Relaxed structures from a DFT study of Ir substituting for Al at the asymmetric 52.2° grain boundary (3 -4 0)/(2 -11 10) (Σ75) in CsCl-type IrAl

They can include metastable forms and reference structures, such as a clean host or a free molecule. Learned potentials proposed many of the starting structures, and made any amorphous part.

A form of the boundary (Al157Ir173), relaxed in r2SCAN:
330
Lattice="8.9808 0 -0.0001 -2.9936 14.968 0.0101 -2.2926 -7.0004 33.8305" pbc="T T T"
Ir 1.499 0.025 -0.003
Ir 4.49 0 0
Ir 4.488 14.965 0.007
Al -0.006 12.856 0.292
Al 2.984 12.852 0.293
Al 5.978 12.857 0.295
Ir -1.51 10.763 0.572
Ir 1.486 10.761 0.572
Ir 4.481 10.753 0.575
Al -0.014 8.668 0.878
Al 2.988 8.666 0.88
Al 5.984 8.664 0.886
Ir 1.495 6.588 1.219
Ir 4.494 6.586 1.214
Ir 7.489 6.583 1.221
Al 0.01 4.506 1.545
Al 3 4.507 1.551
Al 6.004 4.509 1.551
Ir 1.512 2.407 1.775
Ir 4.503 2.404 1.792
Ir 7.495 2.405 1.785
Al 0.014 0.291 2.065
Al 3.002 0.293 2.067
Al 5.984 0.286 2.068
Ir 4.479 13.149 2.358
Ir -1.502 13.173 2.352
Ir 1.492 13.156 2.367
Al -0.032 11.061 2.673
Al 2.988 11.054 2.679
Al 5.968 11.053 2.686
Ir 4.475 8.949 2.964
Ir -1.511 8.952 2.97
Ir 1.471 8.966 2.955
Al 0.002 6.866 3.395
Al 2.974 6.863 3.363
Al 5.999 6.878 3.403
Ir 1.506 4.775 3.625
Ir 4.509 4.803 3.615
Ir 7.509 4.798 3.636
Al 0.026 2.707 3.889
Al 3.029 2.718 3.932
Al 6.019 2.716 3.908
Ir 1.525 0.602 4.095
Ir 4.504 0.586 4.121
Ir 7.494 0.57 4.076
Al -3.02 13.414 4.485
Al 2.979 13.434 4.524
Al 0.01 13.455 4.502
Ir 1.463 11.349 4.716
Ir 4.45 11.333 4.736
Ir -1.52 11.372 4.693
Al 2.93 9.214 5.044
Al -0.041 9.253 5.095
Al 5.95 9.277 5.098
Ir 1.482 7.155 5.396
Ir 4.483 7.163 5.409
Ir -1.495 7.188 5.466
Al 3.008 5.109 5.812
Ir 4.583 3.018 5.943
Ir 7.571 2.972 5.937
Al 6.097 5.114 5.876
Ir 1.52 2.962 5.955
Al 0.016 0.797 6.098
Al 6.033 0.848 6.146
Al -0.006 5.136 6.077
Al 3.071 0.872 6.231
Ir 1.514 -1.283 6.464
Ir 7.462 -1.262 6.49
Ir 4.484 -1.209 6.58
Al 0.001 11.695 6.845
Al 2.84 11.66 6.893
Ir 4.319 9.555 7.036
Ir -1.545 9.694 7.03
Al -3.071 11.691 7.004
Ir 1.464 9.488 7.076
Al 5.778 7.455 7.628
Ir 4.557 5.264 7.856
Ir 1.68 5.361 7.948
Ir 7.552 1.043 8.022
Ir 1.458 0.946 8.083
Al 2.959 3.126 8.082
Ir 4.689 1.292 8.159
Al 6.35 3.418 8.2
Ir -1.317 5.808 8.264
Ir 0.054 3.235 8.373
Al 0.6 7.62 8.572
Ir 3.217 7.595 8.751
Ir 4.103 12.167 8.865
Al 2.032 -1.373 9.036
Ir -1.661 8.594 9.281
Al -0.034 10.58 9.297
Al 4.972 9.541 9.352
Ir 2.449 10.184 9.399
Ir -2.387 11.533 9.532
Ir 1.371 12.805 9.514
Al 5.998 -0.252 9.676
Ir -0.45 -0.689 9.869
Ir 3.254 0.676 10.225
Al 0.771 1.497 10.317
Al 4.728 2.76 10.327
Al 3.8 5.644 10.338
Ir 7.286 2.17 10.384
Ir 2.248 3.558 10.467
Al -0.257 4.336 10.462
Ir 6.208 4.883 10.616
Ir 1.358 6.303 10.78
Al -1.164 6.869 10.858
Ir 5.314 7.671 11.098
Al 2.859 8.394 11.089
Ir 0.381 9.042 11.29
Al -2.116 9.808 11.388
Ir 4.367 10.544 11.529
Al 1.852 11.209 11.52
Al -0.101 -2.372 11.71
Ir -0.581 11.882 11.668
Ir 6.371 -1.705 11.812
Al 3.87 -1.035 11.834
Ir 1.345 -0.298 12.13
Al -1.152 0.372 12.088
Ir 5.327 1.09 12.247
Al 2.802 1.825 12.343
Ir 0.293 2.549 12.531
Al 6.765 3.244 12.532
Ir 4.286 3.915 12.625
Al 1.821 4.633 12.697
Ir -0.671 5.308 12.844
Al 5.802 5.982 12.882
Ir 3.326 6.688 13.039
Al 0.859 7.371 13.085
Ir -1.642 8.069 13.251
Al 4.842 8.786 13.294
Ir 2.355 9.488 13.458
Al -0.131 10.184 13.491
Ir -2.621 10.888 13.666
Al 3.85 11.597 13.741
Ir 4.361 -2.681 13.845
Al 1.867 -1.995 13.913
Ir -0.65 -1.3 14.059
Al 5.844 -0.601 14.073
Ir 3.352 0.1 14.247
Al 0.845 0.8 14.319
Ir -1.658 1.5 14.446
Al 4.829 2.196 14.478
Ir 2.336 2.91 14.644
Al -0.169 3.611 14.754
Ir 6.32 4.304 14.828
Al 3.827 5.001 14.902
Ir 1.332 5.696 15.035
Al -1.157 6.399 15.125
Ir 5.335 7.087 15.226
Al 2.845 7.785 15.298
Ir 0.354 8.484 15.423
Al -2.137 9.177 15.511
Ir 4.349 9.879 15.627
Al 1.85 10.584 15.717
Ir -0.638 11.28 15.825
Al -0.146 -2.989 15.929
Ir 6.334 -2.287 16.031
Al 3.843 -1.588 16.12
Ir 1.347 -0.892 16.232
Al -1.151 -0.193 16.32
Ir 5.34 0.502 16.419
Al 2.851 1.196 16.51
Ir 0.354 1.899 16.629
Al -2.143 2.591 16.714
Ir 4.35 3.296 16.806
Al 1.847 3.995 16.918
Ir -0.656 4.694 17.029
Al 5.837 5.399 17.121
Ir 3.34 6.091 17.206
Al 0.843 6.794 17.325
Ir -1.646 7.489 17.416
Al 4.845 8.183 17.515
Ir 2.347 8.883 17.603
Al -0.149 9.579 17.715
Ir -2.64 10.277 17.804
Al 3.84 10.979 17.906
Ir 4.332 -3.289 18.01
Al 1.844 -2.593 18.119
Ir -0.655 -1.889 18.208
Al 5.831 -1.187 18.324
Ir 3.34 -0.494 18.412
Al 0.849 0.205 18.537
Ir -1.641 0.903 18.609
Al 4.851 1.591 18.71
Ir 2.362 2.294 18.8
Al -0.133 2.99 18.934
Ir -2.626 3.686 19.008
Al 3.863 4.38 19.081
Ir 1.358 5.081 19.191
Al -1.135 5.795 19.358
Ir 5.352 6.49 19.389
Al 2.849 7.19 19.516
Ir 0.342 7.89 19.589
Al -2.15 8.591 19.762
Ir 4.344 9.29 19.776
Al 1.827 9.986 19.922
Ir -0.667 10.672 19.99
Al -0.156 -3.607 20.094
Ir 6.316 -2.898 20.169
Al 3.825 -2.194 20.344
Ir 1.339 -1.498 20.378
Al -1.148 -0.796 20.541
Ir 5.336 -0.079 20.584
Al 2.835 0.619 20.75
Ir 0.368 1.302 20.797
Al -2.108 2.008 20.953
Ir 4.365 2.682 20.991
Al 1.873 3.357 21.138
Ir -0.592 4.075 21.21
Al -3.071 4.747 21.303
Ir 3.401 5.441 21.304
Al 0.892 6.166 21.492
Ir -1.633 6.901 21.588
Al 4.846 7.618 21.748
Ir 2.349 8.288 21.705
Al -0.176 9.025 22.001
Ir -2.677 9.695 22.023
Al 3.795 10.362 22.125
Ir 4.275 -3.892 22.168
Al 1.842 -3.218 22.315
Ir -0.673 -2.553 22.306
Al 5.81 -1.818 22.447
Ir 3.313 -1.052 22.545
Al 0.835 -0.404 22.746
Ir -1.62 0.32 22.737
Al 4.858 1.121 22.977
Ir 2.336 1.687 23.056
Ir -2.514 3.107 23.219
Al 3.951 3.654 23.373
Ir 1.446 4.433 23.368
Al -0.106 2.346 23.497
Al -1.034 5.23 23.508
Ir -3.592 5.82 23.451
Al 2.923 6.494 23.518
Ir 0.44 7.314 23.611
Ir 4.144 8.679 23.966
Al -2.303 8.242 24.159
Ir 2.323 -4.814 24.321
Ir 6.081 -3.542 24.303
Ir 1.245 -2.193 24.436
Al 3.728 -2.59 24.538
Al -1.277 -1.551 24.484
Ir 5.355 -0.603 24.554
Al 1.662 9.363 24.8
Ir -0.409 -4.177 24.97
Ir 0.477 0.396 25.085
Al 3.094 0.37 25.263
Ir 3.64 4.755 25.462
Ir 5.011 2.182 25.572
Al -2.656 4.573 25.635
Ir -0.995 6.699 25.676
Al 0.735 4.864 25.753
Ir -3.858 6.948 25.813
Ir 2.236 7.045 25.752
Ir 2.014 2.629 25.887
Ir -0.863 2.726 25.979
Al -2.084 0.536 26.207
Al 6.765 -3.701 26.831
Ir 5.239 -1.704 26.805
Ir -0.625 -1.565 26.799
Ir 2.23 -1.498 26.759
Al 0.854 -3.669 26.942
Al 3.693 -3.705 26.99
Ir -0.79 9.199 27.256
Ir -3.768 9.252 27.345
Ir 2.18 9.273 27.371
Al 0.623 7.118 27.604
Al -2.339 7.142 27.69
Al 3.678 7.193 27.737
Al 3.7 2.854 27.758
Ir -3.877 5.018 27.898
Ir -0.889 4.972 27.892
Ir 2.174 5.028 27.88
Al -2.403 2.876 27.96
Al 0.686 2.882 28.023
Ir -0.789 0.827 28.426
Ir 2.212 0.836 28.439
Ir 5.189 0.802 28.369
Al -2.256 -1.287 28.737
Al 3.735 -1.263 28.74
Al 0.764 -1.224 28.791
Ir 2.231 -3.359 29.119
Ir 5.214 -3.381 29.142
Ir -0.756 -3.343 29.1
Al 3.684 -5.465 29.333
Al 0.715 -5.444 29.312
Al 6.714 -5.424 29.35
Ir -0.81 7.405 29.714
Ir 2.169 7.388 29.74
Ir -3.8 7.42 29.759
Al -2.325 5.275 29.927
Al 0.665 5.272 29.903
Al 3.668 5.283 29.946
Ir -3.815 3.192 30.199
Ir -0.815 3.187 30.22
Ir 2.188 3.215 30.21
Al -2.305 1.112 30.432
Al 3.692 1.125 30.44
Al 0.72 1.127 30.473
Ir -0.781 -0.959 30.871
Ir 2.223 -0.975 30.88
Ir 5.205 -0.962 30.865
Al -2.274 -3.063 31.149
Al 0.706 -3.063 31.156
Al 3.726 -3.07 31.162
Ir -0.785 -5.159 31.477
Ir 2.202 -5.165 31.468
Ir 5.196 -5.183 31.483
Al -2.29 7.704 31.768
Al 0.692 7.698 31.768
Al 3.68 7.7 31.771
Ir -3.801 5.585 32.05
Ir -0.809 5.586 32.043
Ir 2.182 5.583 32.061
Al -2.31 3.481 32.285
Al 0.694 3.484 32.284
Al 3.684 3.485 32.29
Ir -3.795 1.407 32.614
Ir -0.8 1.404 32.621
Ir 2.199 1.403 32.617
Al -2.29 -0.674 32.949
Al 0.706 -0.676 32.955
Al 3.708 -0.677 32.957
Ir -0.787 -2.762 33.26
Ir 2.209 -2.771 33.263
Ir 5.204 -2.772 33.263
Al -2.284 -4.866 33.54
Al 0.71 -4.862 33.543
Al 3.7 -4.866 33.543
